Relaxed structures: Pnma SnSe(100) on Immm CsS(011)

3 cells of SnSe(100) on 2 of CsS(011), with [011] along [11-1]; the film is strained by +2.3% and +1.7% in the plane and −1.0% along its normal. The learned potential PET-MAD placed the film on the substrate, for up to three pairs of terminations. DFT then relaxed up to 6 Å on each side of the interface, with the rest of the substrate held and the rest of the film rigid, and the same atoms of each slab alone.

The interface (16 Cs, 16 S, 24 Se and 24 Sn atoms), relaxed in r2SCAN+rVV10:
80
Lattice="2.5659 5.7597 0 -7.6976 5.7597 0 0 0 56" pbc="T T F"
Cs -0.004 2.55 6.6
Cs -2.57 8.31 6.6
S -5.139 6.061 7.103
S -0.007 6.061 7.103
S -5.139 7.394 8.749
S -0.007 7.394 8.749
Cs -2.573 5.11 9.252
Cs -5.139 10.87 9.252
Cs -5.132 7.229 12.247
Cs 0 7.229 12.247
S -2.566 4.945 12.767
S -5.132 10.705 12.767
S 0 0.525 14.39
S -2.566 6.285 14.39
Cs -5.132 4.001 14.91
Cs 0 4.001 14.91
Cs 0 0.376 17.902
Cs -2.566 6.135 17.902
S -5.132 3.851 18.421
S 0 3.851 18.421
S -5.132 5.191 20.045
S 0 5.191 20.045
Cs -2.566 2.907 20.565
Cs -5.132 8.667 20.565
Cs -5.176 4.984 23.612
Cs 0.026 4.994 23.594
S -2.563 2.75 23.993
S -5.166 8.463 24.164
S -2.567 4.024 25.678
S -5.139 9.697 25.883
Cs -2.497 7.488 26.102
Cs -0.091 1.728 26.175
Sn -5.709 8.691 29.102
Sn -4.056 4.729 29.168
Sn 0.158 6.677 29.261
Se -1.55 3.57 29.48
Se -3.25 7.431 29.539
Se -4.976 11.319 29.452
Se -4.538 4.561 31.853
Se -0.276 6.461 31.899
Se -6.229 8.42 31.865
Sn -1.042 3.78 32.183
Sn -7.028 5.784 32.167
Sn -2.781 7.684 32.237
Sn -1.253 1.442 34.832
Sn -2.963 5.282 34.832
Sn -4.674 9.122 34.832
Se 0.528 4.54 35.169
Se -5.459 6.46 35.169
Se -1.183 8.38 35.169
Se -0.756 1.66 37.539
Se -2.466 5.5 37.539
Se -4.177 9.34 37.539
Sn 0.03 4.32 37.877
Sn -5.957 6.24 37.877
Sn -1.681 8.16 37.877
Sn -4.011 4.811 40.517
Sn 0.265 6.731 40.517
Sn -5.722 8.651 40.517
Se -1.515 3.636 40.854
Se -3.226 7.476 40.854
Se -4.936 11.316 40.854
Se -4.508 4.596 43.224
Se -0.232 6.516 43.224
Se -6.219 8.436 43.224
Sn -1.017 3.852 43.56
Sn -7.004 5.772 43.56
Sn -2.727 7.692 43.56
Sn -1.204 1.473 46.31
Sn -2.914 5.313 46.31
Sn -4.625 9.152 46.31
Se 0.556 4.573 46.594
Se -5.431 6.492 46.594
Se -1.155 8.412 46.594
Se -0.734 1.702 48.988
Se -2.444 5.542 48.988
Se -4.155 9.381 48.988
Sn 0.092 4.366 49.274
Sn -5.895 6.286 49.274
Sn -1.619 8.206 49.274

The strained slab of Pnma SnSe(100) alone (24 Se and 24 Sn atoms), relaxed in r2SCAN+rVV10:
48
Lattice="2.5659 5.7597 0 -7.6976 5.7597 0 0 0 33.6" pbc="T T F"
Sn -4.071 4.782 6.772
Sn 0.205 6.702 6.773
Sn -5.782 8.622 6.773
Se -1.552 3.604 7.045
Se -3.263 7.443 7.046
Se -4.974 11.284 7.046
Se -4.545 4.564 9.436
Se -0.269 6.484 9.436
Se -6.256 8.404 9.436
Sn -1.074 3.825 9.734
Sn -7.06 5.746 9.734
Sn -2.784 7.666 9.734
Sn -1.26 1.45 12.43
Sn -2.97 5.29 12.43
Sn -4.681 9.13 12.43
Se 0.521 4.548 12.766
Se -5.466 6.468 12.766
Se -1.19 8.388 12.766
Se -0.762 1.668 15.136
Se -2.473 5.508 15.136
Se -4.184 9.348 15.136
Sn 0.023 4.328 15.474
Sn -5.964 6.248 15.474
Sn -1.688 8.168 15.474
Sn -4.018 4.819 18.115
Sn 0.259 6.739 18.115
Sn -5.728 8.659 18.115
Se -1.522 3.644 18.451
Se -3.232 7.484 18.451
Se -4.943 11.324 18.451
Se -4.515 4.604 20.821
Se -0.238 6.524 20.821
Se -6.225 8.444 20.821
Sn -1.023 3.86 21.158
Sn -7.011 5.78 21.158
Sn -2.734 7.7 21.158
Sn -1.21 1.481 23.907
Sn -2.921 5.321 23.907
Sn -4.632 9.16 23.907
Se 0.549 4.58 24.192
Se -5.438 6.5 24.192
Se -1.162 8.42 24.192
Se -0.74 1.71 26.586
Se -2.451 5.549 26.586
Se -4.161 9.389 26.586
Sn 0.085 4.374 26.871
Sn -5.902 6.294 26.871
Sn -1.625 8.214 26.871
